Relaxed structures: R-3m PtCoO2(01-12) on Pbam PbZrO3(001)

4 cells of PtCoO2(01-12) on 1 of PbZrO3(001), with [2-1-10] along [100]; the film is strained by +4.4% and −4.2% in the plane and +0.6% along its normal. The learned potential PET-MAD placed the film on the substrate, for up to three pairs of terminations. DFT then relaxed up to 6 Å on each side of the interface, with the rest of the substrate held and the rest of the film rigid, and the same atoms of each slab alone.

The strained slab of R-3m PtCoO2(01-12) alone (20 Co, 40 O and 20 Pt atoms), relaxed in r2SCAN+rVV10:
80
Lattice="5.8805 0 0 0 11.8044 0 0 0 24" pbc="T T F"
O 1.47 4.209 6.741
O 4.41 4.209 6.741
O 1.47 10.111 6.742
O 4.41 10.111 6.741
Co -0.001 5.212 7.296
Co 2.94 5.212 7.296
Co 2.94 11.114 7.296
Co 5.88 11.114 7.296
Pt 1.47 2.367 7.36
Pt 4.41 2.367 7.36
Pt 1.47 8.269 7.36
Pt 4.41 8.269 7.36
O 1.47 0.441 7.822
O 4.41 0.442 7.822
O 1.47 6.344 7.822
O 4.41 6.344 7.822
O -0.001 4.767 9.103
O 2.94 4.767 9.102
O -0.001 10.669 9.102
O 2.94 10.669 9.103
Co 1.47 5.836 9.631
Co 4.41 5.836 9.631
Co 1.47 11.739 9.631
Co 4.41 11.739 9.631
Pt 0 2.89 9.672
Pt 2.94 2.89 9.672
Pt 0 8.792 9.672
Pt 2.94 8.792 9.672
O 0 1.002 10.199
O 2.94 1.002 10.199
O 0 6.904 10.199
O 2.94 6.905 10.199
O 1.47 5.303 11.453
O 4.41 5.303 11.453
O 1.47 11.206 11.453
O 4.41 11.206 11.453
Co 2.94 0.467 12.002
Co 5.88 0.467 12.002
Pt 1.47 3.418 12
Pt 4.41 3.418 12
Co 2.94 6.37 12.002
Co 5.88 6.37 12.002
Pt 1.47 9.32 12
Pt 4.41 9.32 12
O 1.47 1.533 12.542
O 4.41 1.533 12.542
O 1.47 7.435 12.542
O 4.41 7.435 12.542
O 0 5.827 13.796
O 2.94 5.827 13.796
O 0 11.729 13.796
O 2.94 11.729 13.796
Pt 2.939 3.936 14.312
Pt 5.88 3.936 14.312
Pt 2.939 9.838 14.312
Pt 5.88 9.838 14.312
Co 1.469 0.984 14.355
Co 4.409 0.984 14.355
Co 1.469 6.886 14.355
Co 4.409 6.886 14.355
O 0 2.049 14.885
O 2.94 2.049 14.885
O 0 7.952 14.885
O 2.94 7.952 14.885
O 1.468 0.452 16.169
O 4.408 0.452 16.169
O 1.468 6.354 16.169
O 4.408 6.354 16.169
Pt 1.467 4.428 16.612
Pt 4.408 4.428 16.612
Pt 1.467 10.33 16.612
Pt 4.408 10.33 16.612
Co 2.939 1.584 16.677
Co 5.88 1.584 16.677
Co 2.939 7.486 16.677
Co 5.88 7.486 16.677
O 1.467 2.591 17.227
O 4.407 2.591 17.227
O 1.467 8.493 17.227
O 4.407 8.493 17.227

The interface (20 Co, 112 O, 24 Pb, 20 Pt and 24 Zr atoms), relaxed in r2SCAN+rVV10:
200
Lattice="5.8805 0 0 0 11.8044 0 0 0 48" pbc="T T F"
Pb 1.123 1.361 6.524
Pb 4.069 4.543 6.532
Pb 1.805 7.257 6.54
Pb 4.75 10.448 6.539
O 4.814 0.945 6.663
O 1.878 4.953 6.664
O 3.997 6.843 6.665
O 1.06 10.867 6.664
O 0.334 2.697 8.344
O 3.272 3.201 8.343
O 2.614 8.608 8.344
O 5.556 9.095 8.339
Zr 4.384 1.483 8.63
Zr 1.443 4.419 8.63
Zr 4.435 7.383 8.629
Zr 1.496 10.324 8.63
O 5.875 5.896 8.697
O 2.944 11.802 8.7
O 2.935 5.903 9.168
O 5.878 11.8 9.169
Pb 1.174 1.439 10.704
O 4.551 1.85 10.692
O 1.608 4.05 10.692
Pb 4.113 4.468 10.705
Pb 1.763 7.347 10.706
O 4.275 7.749 10.692
O 1.337 9.956 10.692
Pb 4.701 10.369 10.707
O 0 0 12.356
O 2.94 5.902 12.356
O 2.94 0 12.563
O 0 5.902 12.563
Zr 4.36 1.469 12.744
Zr 1.42 4.433 12.744
Zr 4.46 7.371 12.744
Zr 1.52 10.335 12.744
O 0.182 2.816 13.009
O 3.122 3.086 13.009
O 2.759 8.718 13.009
O 5.699 8.989 13.009
O 4.705 1.11 14.795
Pb 1.231 1.52 14.795
Pb 4.172 4.382 14.795
O 1.764 4.792 14.795
O 4.116 7.013 14.795
Pb 1.709 7.422 14.795
Pb 4.649 10.284 14.795
O 1.176 10.694 14.795
O 0.182 2.816 16.581
O 3.122 3.086 16.581
O 2.759 8.718 16.581
O 5.699 8.989 16.581
Zr 4.36 1.469 16.846
Zr 1.42 4.433 16.846
Zr 4.46 7.371 16.846
Zr 1.52 10.335 16.846
O 2.94 0 17.027
O 0 5.902 17.027
O 0 0 17.234
O 2.94 5.902 17.234
Pb 1.189 1.45 18.892
O 4.562 1.858 18.892
O 1.622 4.045 18.892
Pb 4.129 4.452 18.892
Pb 1.752 7.352 18.892
O 4.259 7.76 18.892
O 1.319 9.947 18.892
Pb 4.692 10.354 18.892
O 0 0 20.549
O 2.94 5.902 20.549
O 2.94 0 20.756
O 0 5.902 20.756
Zr 4.36 1.469 20.937
Zr 1.42 4.433 20.937
Zr 4.46 7.371 20.937
Zr 1.52 10.335 20.937
O 0.182 2.816 21.202
O 3.122 3.086 21.202
O 2.759 8.718 21.202
O 5.699 8.989 21.202
O 4.705 1.11 22.988
Pb 1.231 1.52 22.988
Pb 4.172 4.382 22.988
O 1.764 4.792 22.988
O 4.116 7.013 22.988
Pb 1.709 7.422 22.988
Pb 4.649 10.284 22.988
O 1.176 10.694 22.988
O 0.137 2.863 24.702
O 3.074 3.05 24.717
O 2.804 8.766 24.702
O 5.747 8.952 24.718
Zr 4.384 1.498 25.028
Zr 1.447 4.4 25.041
Zr 4.438 7.399 25.028
Zr 1.493 10.302 25.041
O 5.874 5.896 25.296
O 2.946 11.799 25.297
O 0.004 0.004 25.452
O 2.935 5.907 25.452
Pb 1.358 1.278 27.131
O 4.494 1.966 27.05
O 1.513 3.999 27.113
Pb 4.337 4.586 27.088
Pb 1.587 7.181 27.131
O 4.322 7.868 27.05
O 1.426 9.902 27.113
Pb 4.486 10.488 27.089
O 2.961 5.899 28.649
O 5.874 5.896 28.631
O 2.946 11.798 28.632
O 5.86 11.803 28.648
Zr 4.361 1.48 29
Zr 4.463 7.381 29
Zr 1.442 4.35 29.09
Zr 1.5 10.252 29.09
O 2.94 2.968 29.608
O 5.875 2.956 29.608
O 2.943 8.857 29.607
O 5.878 8.871 29.607
O 1.474 1.282 31.02
O 1.463 7.185 31.02
O 4.416 1.257 31.093
O 4.4 7.159 31.093
Co 0.03 2.357 31.503
Co 2.916 2.358 31.505
Co 0.02 8.26 31.505
Co 2.907 8.259 31.502
Pt 4.407 5.307 31.721
Pt 1.469 5.378 31.681
Pt 4.41 11.209 31.721
Pt 1.467 11.28 31.681
O 1.472 3.437 32.106
O 4.413 3.414 32.115
O 1.464 9.339 32.106
O 4.404 9.316 32.115
O 0.008 1.844 33.354
O 2.933 1.844 33.355
O 0.003 7.746 33.355
O 2.928 7.746 33.354
Co 1.47 2.91 33.91
Co 4.411 2.9 33.909
Co 1.466 8.812 33.91
Co 4.406 8.802 33.909
Pt 2.939 5.872 33.982
Pt 5.877 5.872 33.981
Pt 2.94 11.774 33.981
Pt 5.878 11.774 33.982
O 2.943 3.975 34.492
O 5.877 3.975 34.492
O 2.94 9.877 34.492
O 5.874 9.877 34.492
O 1.468 2.377 35.735
O 4.409 2.376 35.739
O 1.468 8.279 35.735
O 4.408 8.278 35.739
Pt 1.468 0.492 36.289
Pt 4.408 0.492 36.289
Co 2.938 3.444 36.291
Co 5.878 3.444 36.291
Pt 1.468 6.394 36.289
Pt 4.408 6.394 36.289
Co 2.938 9.346 36.291
Co 5.878 9.346 36.291
O 1.468 4.509 36.831
O 4.409 4.509 36.831
O 1.468 10.411 36.831
O 4.409 10.411 36.831
O 2.938 2.901 38.085
O 5.878 2.901 38.085
O 2.938 8.803 38.085
O 5.878 8.803 38.085
Pt 2.938 1.01 38.601
Pt 5.878 1.01 38.601
Co 1.467 3.96 38.644
Co 4.407 3.96 38.644
Pt 2.938 6.912 38.601
Pt 5.878 6.912 38.601
Co 1.467 9.862 38.644
Co 4.407 9.862 38.644
O 2.938 5.026 39.174
O 5.878 5.026 39.174
O 2.938 10.928 39.174
O 5.878 10.928 39.174
O 1.466 3.428 40.458
O 4.407 3.428 40.458
O 1.466 9.331 40.458
O 4.407 9.331 40.458
Pt 1.466 1.502 40.901
Pt 4.406 1.502 40.901
Pt 1.466 7.404 40.901
Pt 4.406 7.404 40.901
Co 2.938 4.56 40.966
Co 5.878 4.56 40.966
Co 2.938 10.462 40.966
Co 5.878 10.462 40.966
O 1.465 5.567 41.516
O 4.405 5.567 41.516
O 1.465 11.47 41.516
O 4.405 11.47 41.516

The interface (20 Co, 112 O, 24 Pb, 20 Pt and 24 Zr atoms), relaxed in r2SCAN+rVV10:
200
Lattice="5.8805 0 0 0 11.8044 0 0 0 48" pbc="T T F"
O 0.055 2.835 6.545
O 2.994 3.064 6.546
O 2.888 8.742 6.543
O 5.832 8.959 6.532
O 2.938 0.002 6.819
Zr 4.312 1.585 6.846
Zr 1.372 4.317 6.848
O 5.872 5.895 6.825
Zr 4.505 7.492 6.846
Zr 1.564 10.216 6.849
O 2.937 5.903 7.129
O 0.001 11.802 7.129
Pb 1.255 1.322 8.645
Pb 4.201 4.589 8.641
Pb 1.68 7.224 8.653
Pb 4.617 10.495 8.66
O 4.401 1.775 8.786
O 1.453 4.12 8.787
O 4.426 7.681 8.787
O 1.484 10.019 8.788
O 0.002 0 10.384
O 2.937 5.905 10.38
O 5.878 5.901 10.722
O 2.945 11.802 10.72
Zr 4.368 1.481 10.863
Zr 1.427 4.426 10.862
Zr 4.452 7.381 10.862
Zr 1.513 10.328 10.862
O 0.182 2.816 11.119
O 3.122 3.086 11.119
O 2.759 8.718 11.119
O 5.699 8.989 11.119
O 4.705 1.11 12.905
Pb 1.231 1.52 12.905
Pb 4.172 4.382 12.905
O 1.764 4.792 12.905
O 4.116 7.013 12.905
Pb 1.709 7.422 12.905
Pb 4.649 10.284 12.905
O 1.176 10.694 12.905
O 0.182 2.816 14.691
O 3.122 3.086 14.691
O 2.759 8.718 14.691
O 5.699 8.989 14.691
Zr 4.36 1.469 14.956
Zr 1.42 4.433 14.956
Zr 4.46 7.371 14.956
Zr 1.52 10.335 14.956
O 2.94 0 15.137
O 0 5.902 15.137
O 0 0 15.344
O 2.94 5.902 15.344
Pb 1.189 1.45 17.002
O 4.562 1.858 17.002
O 1.622 4.045 17.002
Pb 4.129 4.452 17.002
Pb 1.752 7.352 17.002
O 4.259 7.76 17.002
O 1.319 9.947 17.002
Pb 4.692 10.354 17.002
O 0 0 18.66
O 2.94 5.902 18.66
O 2.94 0 18.866
O 0 5.902 18.866
Zr 4.36 1.469 19.047
Zr 1.42 4.433 19.047
Zr 4.46 7.371 19.047
Zr 1.52 10.335 19.047
O 0.182 2.816 19.312
O 3.122 3.086 19.312
O 2.759 8.718 19.312
O 5.699 8.989 19.312
O 4.705 1.11 21.098
Pb 1.231 1.52 21.098
Pb 4.172 4.382 21.098
O 1.764 4.792 21.098
O 4.116 7.013 21.098
Pb 1.709 7.422 21.098
Pb 4.649 10.284 21.098
O 1.176 10.694 21.098
O 0.182 2.816 22.884
O 3.122 3.086 22.884
O 2.759 8.718 22.884
O 5.699 8.989 22.884
Zr 4.36 1.469 23.149
Zr 1.42 4.433 23.149
Zr 4.46 7.371 23.149
Zr 1.52 10.335 23.149
O 2.94 0 23.33
O 0 5.902 23.33
O 0 0 23.537
O 2.94 5.902 23.537
Pb 1.162 1.474 25.162
O 4.582 1.811 25.185
O 1.605 4.068 25.206
Pb 4.089 4.481 25.182
Pb 1.777 7.398 25.186
O 4.24 7.715 25.189
O 1.333 9.955 25.204
Pb 4.73 10.373 25.201
O 0.076 0.005 26.826
O 2.938 5.851 26.86
O 5.846 5.906 27.176
O 3.054 11.718 27.188
Zr 4.402 1.522 27.254
Zr 1.374 4.421 27.269
Zr 4.415 7.426 27.267
Zr 1.559 10.324 27.28
O 0.173 2.836 27.393
O 2.698 8.679 27.362
O 3.155 3.15 27.494
O 5.598 9.122 27.48
O 4.911 0.994 29.145
Pb 4.057 4.618 29.071
Pb 4.733 10.524 29.095
Pb 1.341 1.324 29.197
O 3.913 6.921 29.158
Pb 1.586 7.223 29.206
O 1.732 4.777 29.411
O 1.201 10.668 29.405
O 3.026 3.042 31.029
O 0.065 3.052 31.021
O 5.79 8.943 31.039
O 2.868 8.953 31.03
Co 1.548 4.125 31.456
Co 1.385 10.027 31.462
Co 4.495 4.074 31.593
Co 4.32 9.977 31.597
Pt 2.967 1.21 31.691
Pt 5.868 1.224 31.721
Pt 2.948 7.125 31.725
Pt 5.846 7.111 31.696
O 0.054 5.191 32.109
O 3.009 5.191 32.117
O 2.879 11.095 32.111
O 5.806 11.096 32.119
O 1.5 3.615 33.325
O 1.434 9.518 33.328
O 4.439 3.607 33.411
O 4.375 9.51 33.415
Co 0.036 4.675 33.914
Co 2.96 4.673 33.915
Co 2.898 10.578 33.916
Co 5.854 10.576 33.917
Pt 1.47 1.74 33.956
Pt 4.406 1.736 34
Pt 1.464 7.641 33.957
Pt 4.408 7.638 34.004
O 1.489 5.747 34.487
O 4.43 5.742 34.498
O 4.384 11.645 34.499
O 1.444 11.651 34.488
O 0.003 4.145 35.74
O 2.937 4.145 35.74
O 2.93 10.047 35.741
O 5.877 10.047 35.741
Pt 2.937 2.26 36.292
Pt 5.877 2.26 36.292
Co 1.467 5.212 36.294
Co 4.407 5.212 36.294
Pt 2.937 8.162 36.292
Pt 5.877 8.162 36.292
Co 1.467 11.114 36.294
Co 4.407 11.114 36.294
O 2.937 0.375 36.834
O 5.877 0.375 36.834
O 2.937 6.277 36.834
O 5.877 6.277 36.834
O 1.467 4.669 38.087
O 4.407 4.669 38.087
O 1.467 10.571 38.087
O 4.407 10.571 38.087
Pt 1.466 2.777 38.604
Pt 4.407 2.777 38.604
Co 2.936 5.728 38.647
Co 5.876 5.728 38.647
Pt 1.466 8.68 38.604
Pt 4.407 8.68 38.604
Co 2.936 11.63 38.647
Co 5.876 11.63 38.647
O 1.467 0.891 39.176
O 4.407 0.891 39.176
O 1.467 6.793 39.176
O 4.407 6.793 39.176
O 2.935 5.196 40.46
O 5.875 5.196 40.46
O 2.935 11.098 40.46
O 5.875 11.098 40.46
Pt 2.935 3.27 40.903
Pt 5.875 3.27 40.903
Pt 2.935 9.172 40.903
Pt 5.875 9.172 40.903
Co 1.466 0.426 40.969
Co 4.407 0.426 40.969
Co 1.466 6.328 40.969
Co 4.407 6.328 40.969
O 2.934 1.433 41.519
O 5.874 1.433 41.519
O 2.934 7.335 41.519
O 5.874 7.335 41.519
